Relaxed structures: Mo(110) on NaCl(110) (rock salt structure)

The metal film is strained to fit the substrate, and the learned potential PET-MAD placed it. DFT then relaxed the substrate's upper half and the film's two nearest planes, with the rest of the film rigid.

The substrate's slab alone (30 Cl and 30 Na atoms), relaxed in r2SCAN+rVV10:
60
Lattice="3.9366 5.5672 0 -15.7464 11.1344 0 0 0 28.2951" pbc="T T F"
Cl -5.898 5.567 5.5
Cl -1.961 5.567 5.5
Cl 1.975 5.567 5.5
Cl -13.771 11.134 5.5
Cl -9.835 11.134 5.5
Cl -5.898 11.134 5.5
Na -1.974 2.788 5.679
Na 1.963 2.788 5.679
Na -9.847 8.355 5.679
Na -5.91 8.356 5.679
Na -1.974 8.355 5.679
Na -9.847 13.923 5.679
Na -7.864 5.569 7.423
Na -3.927 5.57 7.423
Na 0.01 5.569 7.423
Na -15.737 11.137 7.423
Na -11.8 11.137 7.423
Na -7.864 11.137 7.423
Cl -3.937 2.784 7.505
Cl 0 2.784 7.505
Cl -11.81 8.351 7.505
Cl -7.873 8.351 7.505
Cl -3.937 8.351 7.505
Cl -11.81 13.918 7.505
Na -1.968 2.784 9.481
Na 1.968 2.784 9.481
Cl -5.905 5.567 9.481
Cl -1.968 5.567 9.481
Cl 1.968 5.567 9.481
Na -9.841 8.351 9.481
Na -5.905 8.351 9.481
Na -1.968 8.351 9.481
Cl -13.778 11.134 9.481
Cl -9.841 11.134 9.481
Cl -5.905 11.134 9.481
Na -9.841 13.918 9.481
Cl -3.938 2.784 11.425
Cl 0.009 2.783 11.438
Cl -7.886 8.343 11.433
Cl -3.948 8.352 11.438
Cl -11.798 13.925 11.432
Cl -7.873 13.917 11.43
Na -3.933 5.565 11.502
Na -0.004 5.569 11.501
Na -15.697 11.144 11.541
Na -11.795 11.137 11.492
Na -7.892 11.131 11.495
Na -3.98 11.125 11.533
Na -1.975 2.781 13.264
Na 1.982 2.816 13.266
Na -9.845 8.339 13.271
Na -5.92 8.321 13.269
Na -1.964 8.352 13.264
Na -9.839 13.929 13.269
Cl -5.92 5.547 13.405
Cl -1.969 5.566 13.439
Cl 1.979 5.586 13.405
Cl -9.848 11.134 13.449
Cl -13.732 11.141 13.458
Cl -5.969 11.126 13.473

The substrate's slab alone (30 Cl and 30 Na atoms), relaxed in r2SCAN+rVV10:
60
Lattice="3.9366 5.5672 0 -15.7464 11.1344 0 0 0 28.2951" pbc="T T F"
Cl -5.898 5.567 5.5
Cl -1.961 5.567 5.5
Cl 1.975 5.567 5.5
Cl -13.771 11.134 5.5
Cl -9.835 11.134 5.5
Cl -5.898 11.134 5.5
Na -1.974 2.788 5.679
Na 1.963 2.788 5.679
Na -9.847 8.355 5.679
Na -5.91 8.356 5.679
Na -1.974 8.355 5.679
Na -9.847 13.923 5.679
Na -7.864 5.569 7.423
Na -3.927 5.57 7.423
Na 0.01 5.569 7.423
Na -15.737 11.137 7.423
Na -11.8 11.137 7.423
Na -7.864 11.137 7.423
Cl -3.937 2.784 7.505
Cl 0 2.784 7.505
Cl -11.81 8.351 7.505
Cl -7.873 8.351 7.505
Cl -3.937 8.351 7.505
Cl -11.81 13.918 7.505
Na -1.968 2.784 9.481
Na 1.968 2.784 9.481
Cl -5.905 5.567 9.481
Cl -1.968 5.567 9.481
Cl 1.968 5.567 9.481
Na -9.841 8.351 9.481
Na -5.905 8.351 9.481
Na -1.968 8.351 9.481
Cl -13.778 11.134 9.481
Cl -9.841 11.134 9.481
Cl -5.905 11.134 9.481
Na -9.841 13.918 9.481
Cl -3.937 2.785 11.452
Cl -0.001 2.785 11.452
Na -3.95 5.572 11.539
Na -0.014 5.572 11.539
Na 3.923 5.572 11.539
Cl -11.811 8.352 11.452
Cl -7.874 8.352 11.452
Cl -3.937 8.352 11.452
Na -11.824 11.139 11.539
Na -7.887 11.139 11.539
Na -3.95 11.139 11.539
Cl -11.811 13.919 11.452
Na -1.974 2.795 13.275
Na 1.963 2.795 13.275
Na -9.847 8.362 13.275
Na -5.91 8.362 13.275
Na -1.974 8.362 13.275
Na -9.847 13.929 13.275
Cl -5.92 5.567 13.451
Cl -1.983 5.567 13.451
Cl 1.954 5.567 13.451
Cl -13.793 11.134 13.451
Cl -9.856 11.134 13.451
Cl -5.92 11.134 13.451

The strained film alone (76 Mo atoms), relaxed in r2SCAN+rVV10:
76
Lattice="3.9366 5.5672 0 -15.7464 11.1344 0 0 0 28.2951" pbc="T T F"
Mo -1.185 2.814 15.812
Mo 1.508 3.107 15.812
Mo -5.95 4.865 15.812
Mo -3.257 5.158 15.812
Mo -0.563 5.451 15.812
Mo 2.13 5.744 15.812
Mo -8.022 7.209 15.812
Mo -5.329 7.502 15.812
Mo -2.635 7.795 15.812
Mo 0.058 8.088 15.812
Mo -12.788 9.26 15.812
Mo -10.094 9.553 15.812
Mo -7.401 9.846 15.812
Mo -4.707 10.139 15.812
Mo -14.86 11.604 15.812
Mo -12.166 11.897 15.812
Mo -9.473 12.19 15.812
Mo -6.779 12.483 15.812
Mo -11.544 14.535 15.812
Mo -0.148 1.64 17.954
Mo -4.913 3.691 17.954
Mo -2.22 3.984 17.954
Mo 0.474 4.277 17.954
Mo 3.167 4.57 17.954
Mo -6.985 6.035 17.954
Mo -4.292 6.328 17.954
Mo -1.598 6.621 17.954
Mo 1.095 6.914 17.954
Mo -9.057 8.379 17.954
Mo -6.363 8.673 17.954
Mo -3.67 8.966 17.954
Mo -13.822 10.431 17.954
Mo -11.129 10.724 17.954
Mo -8.435 11.017 17.954
Mo -5.742 11.31 17.954
Mo -13.201 13.068 17.954
Mo -10.507 13.361 17.954
Mo -7.814 13.654 17.954
Mo -1.182 2.815 20.183
Mo 1.511 3.108 20.183
Mo -5.948 4.866 20.183
Mo -3.254 5.159 20.183
Mo -0.561 5.452 20.183
Mo 2.133 5.745 20.183
Mo -8.02 7.21 20.183
Mo -5.326 7.503 20.183
Mo -2.633 7.796 20.183
Mo 0.061 8.089 20.183
Mo -12.785 9.261 20.183
Mo -10.091 9.554 20.183
Mo -7.398 9.847 20.183
Mo -4.705 10.14 20.183
Mo -14.857 11.605 20.183
Mo -12.163 11.898 20.183
Mo -9.47 12.191 20.183
Mo -6.777 12.484 20.183
Mo -11.542 14.535 20.183
Mo -0.146 1.642 22.405
Mo -4.912 3.693 22.405
Mo -2.218 3.987 22.405
Mo 0.475 4.28 22.405
Mo 3.169 4.572 22.405
Mo -6.984 6.038 22.405
Mo -4.29 6.331 22.405
Mo -1.597 6.624 22.405
Mo 1.097 6.917 22.405
Mo -9.056 8.382 22.405
Mo -6.362 8.675 22.405
Mo -3.669 8.968 22.405
Mo -13.821 10.433 22.405
Mo -11.127 10.726 22.405
Mo -8.434 11.019 22.405
Mo -5.741 11.312 22.405
Mo -13.199 13.07 22.405
Mo -10.506 13.363 22.405
Mo -7.812 13.656 22.405
